Relaxed structures: Pnma Ca2Sn(001) on P63mc AlN(11-20)

2 cells of Ca2Sn(001) on 3 of AlN(11-20), with [010] along [0001]; the film is strained by +1.9% and −1.4% in the plane and +0.2% along its normal. The learned potential PET-MAD placed the film on the substrate, for up to three pairs of terminations. DFT then relaxed up to 6 Å on each side of the interface, with the rest of the substrate held and the rest of the film rigid, and the same atoms of each slab alone.

The interface (72 Al, 40 Ca, 72 N and 20 Sn atoms), relaxed in r2SCAN+rVV10:
204
Lattice="4.9718 0 0 0 16.1163 0 0 0 56" pbc="T T F"
N 3.107 0.896 7.514
N 0.623 4.478 7.515
N 3.107 6.269 7.514
N 0.623 9.85 7.515
N 3.107 11.641 7.514
N 0.623 15.223 7.515
Al 4.869 0.734 7.685
Al 2.385 4.64 7.682
Al 4.869 6.106 7.685
Al 2.385 10.012 7.682
Al 4.869 11.478 7.685
Al 2.385 15.384 7.682
N 0.591 1.79 9.035
Al 2.488 1.804 8.998
Al 0.001 3.568 8.996
N 3.077 3.582 9.033
N 0.591 7.162 9.035
Al 2.488 7.176 8.998
Al 0.001 8.94 8.996
N 3.077 8.954 9.033
N 0.591 12.534 9.035
Al 2.488 12.548 8.998
Al 0.001 14.312 8.996
N 3.077 14.327 9.033
N 3.063 0.905 10.59
Al 4.963 0.891 10.609
N 0.577 4.468 10.59
Al 2.478 4.482 10.608
N 3.063 6.277 10.59
Al 4.963 6.263 10.609
N 0.577 9.84 10.59
Al 2.478 9.854 10.608
N 3.063 11.649 10.59
Al 4.963 11.635 10.609
N 0.577 15.212 10.59
Al 2.478 15.226 10.608
N 0.582 1.79 12.143
Al 2.478 1.794 12.145
N 3.068 3.582 12.142
Al 4.963 3.579 12.144
N 0.582 7.162 12.143
Al 2.478 7.166 12.145
N 3.068 8.954 12.142
Al 4.963 8.951 12.144
N 0.582 12.534 12.143
Al 2.478 12.538 12.145
N 3.068 14.326 12.142
Al 4.963 14.323 12.144
N 3.066 0.895 13.691
Al 4.963 0.895 13.691
N 0.58 4.477 13.691
Al 2.478 4.477 13.691
N 3.066 6.267 13.691
Al 4.963 6.267 13.691
N 0.58 9.849 13.691
Al 2.478 9.849 13.691
N 3.066 11.64 13.691
Al 4.963 11.64 13.691
N 0.58 15.221 13.691
Al 2.478 15.221 13.691
N 0.58 1.791 15.242
Al 2.478 1.791 15.242
N 3.066 3.581 15.242
Al 4.963 3.581 15.242
N 0.58 7.163 15.242
Al 2.478 7.163 15.242
N 3.066 8.954 15.242
Al 4.963 8.954 15.242
N 0.58 12.535 15.242
Al 2.478 12.535 15.242
N 3.066 14.326 15.242
Al 4.963 14.326 15.242
N 3.066 0.895 16.793
Al 4.963 0.895 16.793
N 0.58 4.477 16.793
Al 2.478 4.477 16.793
N 3.066 6.267 16.793
Al 4.963 6.267 16.793
N 0.58 9.849 16.793
Al 2.478 9.849 16.793
N 3.066 11.64 16.793
Al 4.963 11.64 16.793
N 0.58 15.221 16.793
Al 2.478 15.221 16.793
N 0.58 1.791 18.344
Al 2.478 1.791 18.344
N 3.066 3.581 18.344
Al 4.963 3.581 18.344
N 0.58 7.163 18.344
Al 2.478 7.163 18.344
N 3.066 8.954 18.344
Al 4.963 8.954 18.344
N 0.58 12.535 18.344
Al 2.478 12.535 18.344
N 3.066 14.326 18.344
Al 4.963 14.326 18.344
N 3.068 0.906 19.895
Al 4.966 0.903 19.906
N 0.57 4.472 19.919
Al 2.469 4.472 19.895
N 3.057 6.266 19.91
Al 4.959 6.264 19.916
N 0.581 9.836 19.896
Al 2.476 9.844 19.888
N 3.076 11.627 19.871
Al 4.969 11.633 19.882
N 0.582 15.231 19.892
Al 2.478 15.23 19.891
Al 2.472 1.79 21.436
N 3.057 8.937 21.435
Al 4.953 8.941 21.444
N 0.609 12.546 21.402
Al 2.497 12.56 21.388
N 3.079 14.337 21.42
N 0.572 1.796 21.474
N 3.048 3.598 21.453
Al 4.951 3.591 21.498
N 0.558 7.139 21.5
Al 2.458 7.157 21.453
Al 0.002 14.334 21.452
N 3.128 11.621 22.89
Al 0.036 11.659 22.944
Al 4.965 0.847 23.034
N 3.07 0.867 22.991
Al 2.45 4.484 23.011
N 0.588 9.873 22.96
Al 2.473 9.884 22.959
N 0.604 15.201 23
Al 2.492 15.181 23.025
N 0.555 4.487 23.1
N 3.034 6.293 23.083
Al 4.944 6.291 23.126
Al 2.357 1.893 24.336
Al 2.347 7.428 24.395
N 0.71 12.542 24.448
Al 2.564 12.533 24.371
N 3.063 3.539 24.475
N 3.039 9.073 24.528
Al 4.892 9.106 24.541
N 3.14 14.254 24.481
N 0.578 1.702 24.585
Al 4.911 3.458 24.636
N 0.54 7.292 24.646
Al 0.041 14.348 24.637
Ca 2.64 4.936 26.235
Sn 4.923 11.734 26.347
Ca 2.53 9.897 26.709
Ca 2.566 14.126 26.728
Ca 0.232 0.743 26.832
Ca 0.164 7.215 27.041
Sn 0.178 3.898 27.404
Ca 2.669 2.82 28.836
Sn 2.653 7.697 28.949
Sn 2.691 15.924 29.126
Ca 0.167 13.549 29.675
Ca 0.168 5.5 30.028
Ca 0.164 9.636 30.726
Ca 0.171 1.432 31.031
Sn 2.649 3.721 31.682
Sn 2.649 11.779 31.682
Ca 2.65 6.955 32.079
Ca 2.65 15.013 32.079
Ca 0.163 4.47 33.42
Ca 0.163 12.528 33.42
Sn 0.164 7.706 33.819
Sn 0.164 15.765 33.819
Ca 2.649 1.871 34.48
Ca 2.649 9.929 34.48
Ca 2.653 5.898 35.793
Ca 2.653 13.956 35.793
Sn 0.166 3.678 36.455
Sn 0.166 11.736 36.455
Ca 0.164 0.445 36.853
Ca 0.164 8.503 36.853
Ca 2.651 2.93 38.198
Ca 2.651 10.988 38.198
Sn 2.65 7.749 38.592
Sn 2.65 15.807 38.592
Ca 0.165 5.528 39.258
Ca 0.165 13.586 39.258
Ca 0.162 1.5 40.57
Ca 0.162 9.558 40.57
Sn 2.649 3.721 41.232
Sn 2.649 11.779 41.232
Ca 2.65 6.955 41.628
Ca 2.65 15.013 41.628
Ca 0.163 4.47 42.97
Ca 0.163 12.528 42.97
Sn 0.164 7.706 43.368
Sn 0.164 15.765 43.368
Ca 2.653 1.845 44.063
Ca 2.653 9.903 44.063
Ca 2.653 5.907 45.317
Ca 2.653 13.966 45.317
Sn 0.162 3.699 46.068
Sn 0.162 11.757 46.068
Ca 0.164 0.555 46.377
Ca 0.164 8.613 46.377
Ca 2.648 2.78 47.862
Ca 2.648 10.839 47.862
Sn 2.647 7.688 47.976
Sn 2.647 15.746 47.976
Ca 0.164 5.912 48.497
Ca 0.164 13.97 48.497

The strained slab of Pnma Ca2Sn(001) alone (40 Ca and 20 Sn atoms), relaxed in r2SCAN+rVV10:
60
Lattice="4.9718 0 0 0 16.1163 0 0 0 35.84" pbc="T T F"
Ca 2.58 5.505 6.946
Ca 2.58 13.564 6.945
Sn 0.094 3.743 7.448
Sn 0.094 11.802 7.446
Ca 0.093 0.578 7.612
Ca 0.093 8.638 7.611
Ca 2.58 2.822 9.078
Ca 2.58 10.882 9.078
Sn 2.579 7.715 9.364
Sn 2.579 15.772 9.364
Ca 0.094 5.514 10.12
Ca 0.094 13.572 10.12
Ca 0.095 1.532 11.42
Ca 0.095 9.59 11.42
Sn 2.58 3.725 12.075
Sn 2.58 11.783 12.075
Ca 2.581 6.959 12.471
Ca 2.581 15.017 12.471
Ca 0.094 4.474 13.813
Ca 0.094 12.532 13.813
Sn 0.095 7.711 14.211
Sn 0.095 15.769 14.211
Ca 2.58 1.875 14.873
Ca 2.58 9.934 14.873
Ca 2.584 5.902 16.186
Ca 2.584 13.96 16.186
Sn 0.097 3.682 16.848
Sn 0.097 11.74 16.848
Ca 0.095 0.449 17.246
Ca 0.095 8.507 17.246
Ca 2.583 2.934 18.591
Ca 2.583 10.992 18.591
Sn 2.581 7.753 18.985
Sn 2.581 15.812 18.985
Ca 0.096 5.532 19.651
Ca 0.096 13.59 19.651
Ca 0.093 1.504 20.962
Ca 0.093 9.562 20.962
Sn 2.58 3.725 21.625
Sn 2.58 11.783 21.625
Ca 2.581 6.959 22.021
Ca 2.581 15.017 22.021
Ca 0.094 4.474 23.362
Ca 0.094 12.532 23.362
Sn 0.095 7.711 23.761
Sn 0.095 15.769 23.761
Ca 2.584 1.849 24.456
Ca 2.584 9.908 24.456
Ca 2.584 5.912 25.709
Ca 2.584 13.97 25.709
Sn 0.093 3.703 26.461
Sn 0.093 11.761 26.461
Ca 0.095 0.559 26.77
Ca 0.095 8.617 26.77
Ca 2.579 2.785 28.255
Ca 2.579 10.843 28.255
Sn 2.579 7.693 28.368
Sn 2.579 15.751 28.368
Ca 0.095 5.916 28.89
Ca 0.095 13.974 28.89
